Relaxed structures from a DFT study of N on O's site in amorphous In2O3

They can include metastable forms and reference structures, such as a clean host or a free molecule. Learned potentials proposed many of the starting structures, and made any amorphous part.

A periodic cell (In72NO107, charge -1), relaxed in HSE06:
180
Lattice="13.5936 0 0 0 13.5936 0 0 0 13.5936" pbc="T T T"
O 3.662 2.87 0.198
In 10.807 8.877 0.191
O 3.393 11.524 0.214
In 11.656 13.014 0.303
O 8.363 11.839 0.431
In 7.3 10.163 0.51
O 0.108 12.622 0.605
O 12.769 4.692 0.72
O 1.161 6.709 0.683
In 5.701 7.29 0.687
O 3.998 8.555 0.717
In 7.97 4.804 0.939
O 9.585 0.426 0.996
O 12.029 1.555 0.973
O 5.628 0.517 1.112
O 11.884 7.197 1.1
In 4.698 4.403 1.212
O 13.58 9.674 1.473
In 2.279 9.866 1.522
O 2.57 0.228 1.62
In 10.948 5.376 1.576
In 0.407 0.908 1.665
In 1.126 4.754 1.661
O 7.029 8.536 1.771
In 4.341 12.469 1.836
O 1.298 2.783 1.884
In 10.172 2.133 1.991
O 6.235 5.657 2.022
O 8.236 2.971 2.059
O 9.153 6.257 2.118
O 10.314 9.479 2.119
O 5.969 10.995 2.147
O 3.09 5.213 2.252
In 13.584 7.659 2.285
In 9.134 12.338 2.25
In 3.187 2.033 2.414
O 11.244 12.234 2.391
In 6.685 1.68 2.496
O 5.032 2.895 2.794
O 11.024 3.811 2.936
In 8.911 8.129 2.929
In 12.137 10.313 2.855
O 3.097 11.037 2.976
O 1.875 8.392 3.139
O 7.853 0.131 3.356
O 0.566 5.882 3.377
In 5.748 9.194 3.429
O 13.422 0.83 3.599
O 8.394 11.007 3.716
In 2.851 6.603 3.787
O 4.726 7.414 3.834
O 4.78 13.181 3.79
O 12.727 8.518 4.049
In 6.56 12.119 3.99
O 10.466 1.303 4.092
In 6.362 6.051 4.063
In 11.905 13.188 4.218
O 7.311 7.977 4.342
O 2.603 2.291 4.392
O 13.023 11.33 4.449
In 11.362 3.074 4.798
O 9.898 8.536 4.816
In 3.52 11.829 4.867
In 1.02 9.066 4.968
O 5.432 10.542 4.968
O 8.138 5.549 5.118
In 8.844 0.467 5.269
In 0.896 1.481 5.268
O 5.584 4.577 5.334
O 2.671 5.034 5.336
In 0.571 5.142 5.303
O 13.307 3.298 5.388
In 4.006 3.252 5.523
In 9.406 10.513 5.482
O 10.291 12.422 5.508
O 7.42 2.014 5.584
O 1.982 13.174 5.608
O 1.895 7.378 5.952
In 11.6 8.1 5.967
O 2.102 10.525 5.974
O 7.156 12.704 6.003
O 12.759 0.138 6.11
In 8.484 7.395 6.132
In 7.411 3.994 6.187
In 0.415 11.906 6.205
O 4.504 1.447 6.435
O 10.486 3.69 6.528
O 12.894 6.264 6.477
O 13.246 9.23 6.668
O 7.95 9.587 6.739
In 6.32 0.814 6.947
O 4.327 12.053 6.933
In 6.208 10.912 6.959
O 10.326 6.86 7.085
In 3.181 5.876 7.221
O 10.606 9.87 7.195
O 9.334 0.678 7.315
O 1.48 1.709 7.312
In 3.042 0.237 7.356
In 11.25 13.223 7.477
O 3.922 3.992 7.571
In 11.495 5.18 7.691
In 0.59 7.65 7.713
O 7.421 6.741 7.802
In 3.161 10.459 7.91
O 12.995 11.842 8.038
In 9.742 2.595 8.206
O 7.766 3.614 8.186
O 5.074 9.606 8.152
O 11.608 1.519 8.525
O 4.199 6.917 8.623
In 8.974 9.99 8.601
In 12.177 10.008 8.631
In 0.061 2.171 8.67
O 1.62 6.108 8.691
O 1.862 9.082 8.745
O 7.391 11.473 8.669
O 2.264 12.245 8.716
O 13.11 4.161 8.755
O 6.786 0.825 8.927
In 6.002 7.844 8.864
O 12.558 7.982 9.001
O 10.3 12.118 9.023
O 3.881 0.91 9.145
O 10.182 4.512 9.211
In 8.492 13.227 9.207
In 3.887 2.942 9.277
In 8.227 5.464 9.273
In 2.686 7.602 9.922
O 7.511 9.036 9.931
In 0.479 12.373 9.877
O 9.253 1.502 10.023
O 10.448 9.559 10.076
O 13.471 0.727 10.183
O 2.06 3.232 10.204
In 7.268 2.342 10.331
In 0.661 4.942 10.33
O 6.605 6.48 10.421
In 3.537 13.02 10.48
In 11.353 1.102 10.642
In 11.332 7.603 10.574
In 6.666 10.862 10.655
O 12.847 10.868 10.667
O 5.327 3.27 10.776
O 9.504 6.641 10.807
O 4.687 11.377 10.828
O 8.064 4.17 11.031
O 8.337 12.035 11.102
O 12.166 5.717 11.225
In 10.668 11.363 11.181
O 1.434 6.682 11.414
O 3.854 8.278 11.429
O 1.844 12.156 11.437
In 10.228 4.557 11.458
O 11.506 2.9 11.622
In 7.925 7.778 11.649
In 6.097 4.999 11.847
O 7.069 1.088 12.041
N 10.713 13.286 12.031
O 3.562 0.787 12.113
In 2.275 2.632 12.233
O 12.322 8.303 12.316
O 0.804 4.181 12.364
O 6.173 9.718 12.45
In 4.008 10.087 12.42
In 13.486 10.127 12.657
In 8.633 13.481 12.695
In 13.219 6.363 12.894
O 0.818 1.407 13.045
In 5.327 1.711 13.004
In 2.782 7.274 13.008
O 8.908 8.984 13.015
O 1.795 9.435 13.044
O 7.214 6.411 13.111
In 12.859 2.914 13.151
O 4.444 5.889 13.17
O 11.536 10.8 13.169
In 1.988 13.13 13.239
O 6.317 3.684 13.539
O 9.85 4.524 13.566
